Relaxed structures: Fm-3m SrSe(100) on R-3m Bi2Te3(0001)

5 cells of SrSe(100) on 6 of Bi2Te3(0001), with [011] along [1-210]; the film is strained by +3.3% and −0.6% in the plane and −0.2% along its normal. The learned potential PET-MAD placed the film on the substrate, for up to three pairs of terminations. DFT then relaxed up to 6 Å on each side of the interface, with the rest of the substrate held and the rest of the film rigid, and the same atoms of each slab alone.

The interface (36 Bi, 30 Se, 30 Sr and 54 Te atoms), relaxed in r2SCAN+rVV10:
150
Lattice="4.3932 0 0 0 22.8276 0 0 0 61.44" pbc="T T F"
Te 0.007 0.005 6.958
Te 2.204 3.81 6.958
Te 0.007 7.614 6.958
Te 2.204 11.419 6.958
Te 0.007 15.223 6.958
Te 2.204 19.028 6.958
Bi 2.203 1.273 8.666
Bi 0.007 5.078 8.666
Bi 2.203 8.882 8.666
Bi 0.007 12.687 8.666
Bi 2.203 16.492 8.666
Bi 0.007 20.296 8.666
Te 0.003 2.54 10.73
Te 2.2 6.345 10.73
Te 0.003 10.149 10.73
Te 2.2 13.954 10.73
Te 0.003 17.759 10.73
Te 2.2 21.563 10.73
Bi 0 0 12.766
Bi 2.197 3.805 12.766
Bi 0 7.609 12.766
Bi 2.197 11.414 12.766
Bi 0 15.218 12.766
Bi 2.197 19.023 12.766
Te 2.197 1.268 14.485
Te 0 5.073 14.485
Te 2.197 8.877 14.485
Te 0 12.682 14.485
Te 2.197 16.487 14.485
Te 0 20.291 14.485
Te 0 2.536 17.498
Te 2.197 6.341 17.498
Te 0 10.146 17.498
Te 2.197 13.95 17.498
Te 0 17.755 17.498
Te 2.197 21.559 17.498
Bi 0 0 19.217
Bi 2.197 3.805 19.217
Bi 0 7.609 19.217
Bi 2.197 11.414 19.217
Bi 0 15.218 19.217
Bi 2.197 19.023 19.217
Te 2.197 1.268 21.255
Te 0 5.073 21.255
Te 2.197 8.877 21.255
Te 0 12.682 21.255
Te 2.197 16.487 21.255
Te 0 20.291 21.255
Bi 0 2.536 23.293
Bi 2.197 6.341 23.293
Bi 0 10.146 23.293
Bi 2.197 13.95 23.293
Bi 0 17.755 23.293
Bi 2.197 21.559 23.293
Te 0 0 25.012
Te 2.197 3.805 25.012
Te 0 7.609 25.012
Te 2.197 11.414 25.012
Te 0 15.218 25.012
Te 2.197 19.023 25.012
Te 2.197 1.268 28.025
Te 0 5.073 28.025
Te 2.197 8.877 28.025
Te 0 12.682 28.025
Te 2.197 16.487 28.025
Te 0 20.291 28.025
Bi 0 2.536 29.744
Bi 2.197 6.341 29.744
Bi 0 10.146 29.744
Bi 2.197 13.95 29.744
Bi 0 17.755 29.744
Bi 2.197 21.559 29.744
Te 4.372 0.01 31.733
Te 2.212 3.811 31.776
Te 4.388 7.601 31.835
Te 4.375 15.223 31.817
Te 2.221 19.027 31.752
Te 2.207 11.411 31.855
Bi 2.22 1.236 33.797
Bi 4.351 5.021 33.834
Bi 2.221 16.534 33.841
Bi 4.377 20.316 33.785
Bi 2.244 8.85 33.867
Bi 4.353 12.711 33.861
Te 4.365 2.463 35.547
Te 2.232 21.555 35.528
Te 2.207 6.288 35.572
Te 0.01 10.159 35.566
Te 2.197 14.022 35.575
Te 4.374 17.824 35.553
Sr 3.421 0.927 38.925
Se 1.261 3.216 38.903
Sr 3.43 5.502 38.933
Se 1.207 7.779 38.905
Se 1.217 12.315 38.903
Sr 3.433 14.591 38.94
Se 1.256 16.871 38.908
Sr 3.418 19.155 38.936
Se 1.181 21.454 38.926
Sr 3.404 10.048 38.957
Se 3.424 0.916 42.004
Sr 1.23 3.202 42.001
Se 3.425 5.482 42.011
Sr 1.225 7.764 42.004
Se 3.421 10.044 42.026
Sr 1.227 12.324 42.003
Se 3.426 14.606 42.015
Sr 1.229 16.885 42.004
Se 3.423 19.172 42.009
Sr 1.224 21.458 42.01
Sr 3.424 0.913 45.12
Se 1.227 3.196 45.12
Sr 3.424 5.479 45.12
Se 1.227 7.761 45.12
Sr 3.424 10.044 45.12
Se 1.227 12.327 45.12
Sr 3.424 14.61 45.12
Se 1.227 16.892 45.12
Sr 3.424 19.175 45.12
Se 1.227 21.458 45.12
Se 3.424 0.913 48.239
Sr 1.227 3.196 48.239
Se 3.424 5.479 48.239
Sr 1.227 7.761 48.239
Se 3.424 10.044 48.239
Sr 1.227 12.327 48.239
Se 3.424 14.61 48.239
Sr 1.227 16.892 48.239
Se 3.424 19.175 48.239
Sr 1.227 21.458 48.239
Se 1.227 3.199 51.338
Se 1.227 7.764 51.338
Se 1.227 12.33 51.338
Se 1.227 16.895 51.338
Se 1.227 21.461 51.338
Sr 3.429 0.918 51.363
Sr 3.429 5.484 51.363
Sr 3.429 10.049 51.363
Sr 3.429 14.615 51.363
Sr 3.429 19.18 51.363
Sr 1.229 3.198 54.386
Sr 1.229 7.764 54.386
Sr 1.229 12.329 54.386
Sr 1.229 16.895 54.386
Sr 1.229 21.46 54.386
Se 3.425 0.916 54.468
Se 3.425 5.481 54.468
Se 3.425 10.047 54.468
Se 3.425 14.612 54.468
Se 3.425 19.178 54.468

The strained slab of Fm-3m SrSe(100) alone (30 Se and 30 Sr atoms), relaxed in r2SCAN+rVV10:
60
Lattice="4.3932 0 0 0 22.8276 0 0 0 28.8" pbc="T T F"
Se 1.234 3.197 6.612
Se 1.234 7.763 6.612
Se 1.234 12.328 6.612
Se 1.234 16.893 6.612
Se 1.234 21.459 6.612
Sr 3.432 0.913 6.694
Sr 3.432 5.479 6.694
Sr 3.432 10.044 6.694
Sr 3.432 14.61 6.694
Sr 3.432 19.175 6.694
Se 3.428 0.914 9.742
Sr 1.233 3.196 9.716
Se 3.428 5.48 9.742
Sr 1.233 7.761 9.716
Se 3.428 10.046 9.742
Sr 1.233 12.327 9.716
Se 3.428 14.611 9.742
Sr 1.233 16.892 9.716
Se 3.428 19.177 9.742
Sr 1.233 21.458 9.716
Sr 3.429 0.911 12.839
Se 1.233 3.194 12.839
Sr 3.429 5.477 12.839
Se 1.233 7.76 12.839
Sr 3.429 10.043 12.839
Se 1.233 12.325 12.839
Sr 3.429 14.608 12.839
Se 1.233 16.891 12.839
Sr 3.429 19.174 12.839
Se 1.233 21.456 12.839
Se 3.429 0.911 15.959
Sr 1.233 3.194 15.959
Se 3.429 5.477 15.959
Sr 1.233 7.76 15.959
Se 3.429 10.043 15.959
Sr 1.233 12.325 15.959
Se 3.429 14.608 15.959
Sr 1.233 16.891 15.959
Se 3.429 19.174 15.959
Sr 1.233 21.456 15.959
Sr 3.435 0.916 19.083
Se 1.233 3.197 19.058
Sr 3.435 5.482 19.083
Se 1.233 7.763 19.058
Sr 3.435 10.048 19.083
Se 1.233 12.328 19.058
Sr 3.435 14.613 19.083
Se 1.233 16.894 19.058
Sr 3.435 19.179 19.083
Se 1.233 21.459 19.058
Sr 1.235 3.197 22.106
Sr 1.235 7.762 22.106
Sr 1.235 12.328 22.106
Sr 1.235 16.893 22.106
Sr 1.235 21.459 22.106
Se 3.43 0.914 22.188
Se 3.43 5.48 22.188
Se 3.43 10.045 22.188
Se 3.43 14.611 22.188
Se 3.43 19.176 22.188
